Relaxed surfaces of Cu5InSi2Se8 (P1)

Miller indices refer to the conventional cell with roughly a = 11.0 Å, b = 11.9 Å, c = 8.0 Å, alpha = 90.1°, beta = 90.0°, gamma = 90.0°. A slab's termination, or an adsorbate's site, needn't be the most stable one. Unless it was free, the lattice is the bulk crystal's, which may come from another functional.

A (1-11) slab (30 Cu, 6 In, 48 Se and 12 Si atoms), relaxed in r2SCAN with the first 37 atoms held:
96
Lattice="13.6416 0 0 -4.5788 13.4866 0 0 0 25.7252" pbc="T T F"
Cu 5.578 5.715 10.93
Cu 6.743 12.479 11.016
Cu -1.082 5.775 11.08
In -0.077 12.392 11.058
Se -1.358 10.135 11.237
Se 5.652 10.331 11.212
Se 4.497 3.562 11.25
Se 11.366 3.739 11.439
Cu 2.214 3.911 11.915
Cu 9.035 3.928 11.899
Cu 3.36 10.659 11.89
Cu -3.634 10.754 11.94
Se 1.058 1.814 12.146
Se 7.928 1.79 12.18
Se 2.199 8.595 12.177
Se 9.08 8.635 12.437
Cu 12.399 2.123 12.83
Cu 5.642 2.185 12.826
Cu 6.751 8.914 12.839
Cu -0.058 8.938 12.899
Se 5.468 6.923 12.966
Se 11.304 0.017 13.213
Se 4.454 0.131 13.346
Se -1.122 6.822 13.265
Cu 2.108 0.454 13.795
Cu 3.276 7.158 13.815
Cu 9.022 0.462 13.872
Cu 10.254 7.228 13.966
Se 3.11 11.901 14.019
Se 2.103 5.033 14.118
Se 9.119 5.07 14.08
Se -3.593 11.853 14.155
In 6.63 5.697 14.837
Si 7.755 12.202 14.772
Se 12.282 3.495 14.94
Si -0.117 5.615 14.887
Si 0.987 12.27 14.9
Se 10.327 3.703 6.854
Se 4.541 10.156 7.33
Se 3.738 3.683 7.504
Se -2.179 10.387 7.519
Cu 10.942 5.609 7.88
Cu 5.027 12.151 8.206
Se 7.674 8.865 8.3
Se 0.217 1.993 8.386
Cu 8.751 4.271 8.413
Se 6.68 1.948 8.51
Se 1.046 8.731 8.486
Cu 2.591 10.536 8.574
Cu 1.748 3.81 8.736
Cu 9.401 10.485 8.688
In 11.408 2.823 9.047
Si -1.21 9.219 9.073
Si 4.507 2.561 9.2
Si 5.543 9.232 9.186
Se 3.268 0.426 9.281
Se 4.382 7.142 9.326
Se 10.021 0.452 9.494
Se -2.191 7.133 9.484
Si 1.04 0.753 10.121
Si 7.828 0.832 10.146
Si 2.202 7.502 10.173
In 8.87 7.5 10.179
Se 7.806 5.177 10.282
Se 1.18 5.45 10.324
Se 2.367 12.136 10.259
Se 9.024 12.209 10.288
Se 5.389 3.35 14.941
Se -0.257 10.23 14.936
Se 6.671 10.189 14.938
Si 10.1 3.782 15.736
Si 3.227 3.676 15.799
Se 2.014 1.752 15.881
Se 3.181 8.353 15.926
Si -2.46 10.617 15.874
Cu 6.706 1.706 15.976
Se 9.052 1.733 15.951
Cu 0.876 8.483 16.005
Se 10.174 8.557 16.055
Cu 7.845 8.589 16.236
In 4.27 10.682 16.174
Se 12.377 0.025 16.638
Cu 3.286 0.047 16.842
Se -0.073 6.529 16.936
Cu 11.192 6.661 16.946
Se 1.086 13.287 16.879
Cu 4.085 6.57 17.068
Se 6.49 6.927 17.16
Cu 5.486 13.407 17.175
Cu 8.652 6.273 17.355
Cu -4.15 12.336 17.522
Se 3.241 4.555 17.826
Se 10.226 4.69 17.817
In 0.274 3.269 17.866
Se -2.094 11.531 17.901
Se 4.335 11.863 18.358

A (1-11) slab (30 Cu, 6 In, 48 Se and 12 Si atoms), relaxed in r2SCAN with the first 37 atoms held:
96
Lattice="13.6416 0 0 -4.5788 13.4866 0 0 0 25.6428" pbc="T T F"
Cu 5.578 5.715 10.916
In -0.077 12.392 11.045
Cu 6.743 12.479 11.002
Cu -1.082 5.775 11.067
Se 4.497 3.562 11.237
Se -1.358 10.135 11.224
Se 5.652 10.331 11.199
Se 11.366 3.739 11.426
Cu 2.214 3.911 11.901
Cu 9.035 3.928 11.886
Cu 3.36 10.659 11.876
Cu -3.634 10.754 11.926
Se 1.058 1.814 12.132
Se 7.928 1.79 12.166
Se 2.199 8.595 12.163
Se 9.08 8.635 12.423
Cu 12.399 2.123 12.817
Cu 5.642 2.185 12.812
Cu 6.751 8.914 12.826
Cu -0.058 8.938 12.886
Se 5.468 6.923 12.953
Se 11.304 0.017 13.199
Se 4.454 0.131 13.333
Se -1.122 6.822 13.252
Cu 2.108 0.454 13.782
Cu 3.276 7.158 13.802
Cu 9.022 0.462 13.859
Cu 10.254 7.228 13.953
Se 3.11 11.901 14.005
Se 2.103 5.033 14.104
Se 9.119 5.07 14.066
Se -3.593 11.853 14.142
In 6.63 5.697 14.823
Si 7.755 12.202 14.758
Se 12.282 3.495 14.927
Si -0.117 5.615 14.874
Si 0.987 12.27 14.887
Se 10.354 3.653 6.903
Se 3.708 3.405 7.397
Se 4.594 10.505 7.395
Se -2.134 10.419 7.492
Cu 10.973 5.572 7.903
Se 7.712 8.938 8.239
Se 0.182 2.028 8.413
Cu 8.776 4.276 8.428
Cu 4.169 5.368 8.385
Se 6.717 1.915 8.527
Se 1.032 8.716 8.457
Cu 2.589 10.474 8.556
Cu 9.445 10.533 8.641
Cu 1.768 3.858 8.709
Si 5.613 9.523 9.049
In 11.261 2.607 9.12
Si -1.219 9.225 9.059
Se 9.99 0.261 9.321
Se 3.256 0.39 9.267
Si 4.571 2.427 9.253
Se -2.205 7.143 9.471
Se 4.382 7.323 9.474
Si 1.009 0.765 10.105
Si 7.928 0.766 10.14
In 8.85 7.549 10.143
Si 2.139 7.525 10.168
Se 2.357 12.118 10.233
Se 7.812 5.206 10.271
Se 1.174 5.445 10.32
Se 9.027 12.213 10.271
Se 5.403 3.333 14.918
Se 6.615 10.212 14.86
Se -0.297 10.277 14.9
Si 10.083 3.781 15.733
Si 3.236 3.639 15.764
Se 2.07 1.708 15.866
Se 9.067 1.721 15.933
Se 3.194 8.324 15.942
Cu 0.903 8.595 15.944
Si -2.503 10.649 15.924
Cu 6.721 1.688 15.962
Se 10.134 8.567 16.029
Cu 7.802 8.676 16.145
In 4.266 10.675 16.139
Se 7.861 13.164 16.795
Cu -1.266 13.458 16.84
Se -0.194 6.713 16.879
Se 1.1 13.282 16.873
Cu 10.999 6.665 17.022
Cu 4.127 6.557 17.098
Se 6.545 6.964 17.128
Cu 5.541 13.387 17.111
In -0.247 2.365 17.606
Cu 1.601 5.51 17.563
Cu 8.415 5.808 17.552
Se -2.369 11.652 17.837
Se 3.547 4.432 17.879
Se 10.288 4.602 17.852
Se 4.231 11.947 18.277

A (001) slab (30 Cu, 6 In, 48 Se and 12 Si atoms), relaxed in r2SCAN with the first 46 atoms held:
96
Lattice="11.0997 0 0 0.0111 11.8563 0 0 0 28.4002" pbc="T T F"
Cu 5.518 0.97 11.129
Se 9.736 6.949 11.133
Se 4.125 10.872 11.147
Se 4.309 3.043 11.21
Se 9.537 3.117 11.168
Cu 0.018 8.931 11.197
Cu 5.446 8.89 11.189
Si 5.559 4.923 11.345
Se 4.138 6.884 11.285
Se 9.557 10.815 11.271
In 11.099 1.147 11.355
Se 7.036 8.98 13.028
Cu 8.249 2.916 13.138
Se 1.458 4.957 13.066
Se 6.934 4.961 13.149
Cu 8.303 6.912 13.075
Cu 2.685 10.815 13.091
Se 6.86 0.904 13.207
Cu 2.922 3.004 13.168
Si 2.68 6.894 13.191
Se 1.406 8.782 13.179
Se 1.569 1.042 13.323
Si 8.363 10.894 13.269
Cu 11.057 0.987 15.077
Se 9.54 2.815 15.123
Cu 5.557 4.915 15.108
Se 3.982 6.76 15.138
In 5.558 8.829 15.146
Cu 11.105 8.856 15.147
Se 9.718 10.83 15.087
Se 4.291 2.88 15.162
Se 9.528 6.986 15.227
Se 4.044 11.014 15.203
Si 5.604 1.046 15.271
In 11.084 4.801 15.306
Se 1.452 0.949 17.034
Cu 8.293 10.867 17.028
Se 6.927 0.972 17.1
Cu 2.915 2.901 17.135
Cu 8.24 3.018 17.083
Se 1.391 8.998 17.13
Se 6.846 5.033 17.193
Si 8.348 6.888 17.233
Cu 2.656 6.966 17.201
Se 1.568 4.867 17.269
Si 2.684 10.871 17.275
In 6.124 8.696 6.684
Se 4.062 6.97 6.822
Se 9.194 10.739 6.848
Se 9.57 2.582 6.946
Se 4.398 3.051 6.978
Se 9.488 6.991 7.461
Se 4.116 11.146 7.462
Cu 10.487 0.536 7.828
Cu 5.139 5.198 7.785
In 10.604 4.613 8.018
Cu 10.605 9.343 7.96
Si 4.979 1.305 8.228
Cu 2.975 6.905 8.89
Cu 3.16 2.793 9.03
Cu 8.469 2.954 9.016
Se 1.429 0.928 9.112
Cu 8.46 10.789 9.072
Se 6.969 1.024 9.223
Se 1.741 4.836 9.219
Se 1.47 8.939 9.208
Si 2.738 10.846 9.314
Se 6.907 5.03 9.373
Si 8.287 7.012 9.394
Se 6.952 8.844 9.364
Cu 0.035 4.924 10.925
Se 6.993 8.789 17.317
Se 9.756 3.31 19.007
Se 4.131 10.788 19.026
Se 4.372 2.873 19.101
Se 4.093 6.792 19.148
Se 9.678 7.035 19.052
Se 9.537 10.933 19.096
Si 5.514 4.849 19.249
Cu 11.104 9.052 19.155
Cu 5.826 0.79 19.286
Cu 0.289 5.162 19.305
Cu 5.519 8.78 19.276
In 0.072 1.226 19.393
Si 2.009 6.587 20.28
Si 7.615 11.126 20.344
Cu 7.927 3.079 20.405
Cu 7.657 7.24 20.35
Cu 2.203 10.622 20.464
Cu 2.547 2.832 20.59
Se 6.783 5.104 21.049
Se 1.299 8.548 21.116
Se 6.978 1.148 21.35
Se 6.805 9.244 21.254
Se 1.556 0.838 21.395
Se 1.452 4.768 21.417
